Relaxed crystal structures

RuS (F-43m), relaxed in r2SCAN:
{"group": "F-43m", "cell": {"a": 5.171}, "sites": [["Ru", "4a", 0, 0, 0], ["S", "4c", 0.25, 0.25, 0.25]]}

Ag3SbS4 (Pmn21), relaxed in HSEsol:
{"group": "Pmn2_1", "cell": {"a": 7.996, "b": 7.025, "c": 6.684}, "sites": [["Ag", "2a", 0, 0.1516, 0], ["Ag", "4b", 0.2443, 0.3234, 0.4845], ["Sb", "2a", 0, 0.8244, 0.4963], ["S", "2a", 0, 0.1362, 0.6212], ["S", "2a", 0, 0.8207, 0.1458], ["S", "4b", 0.2404, 0.6643, 0.6102]]}
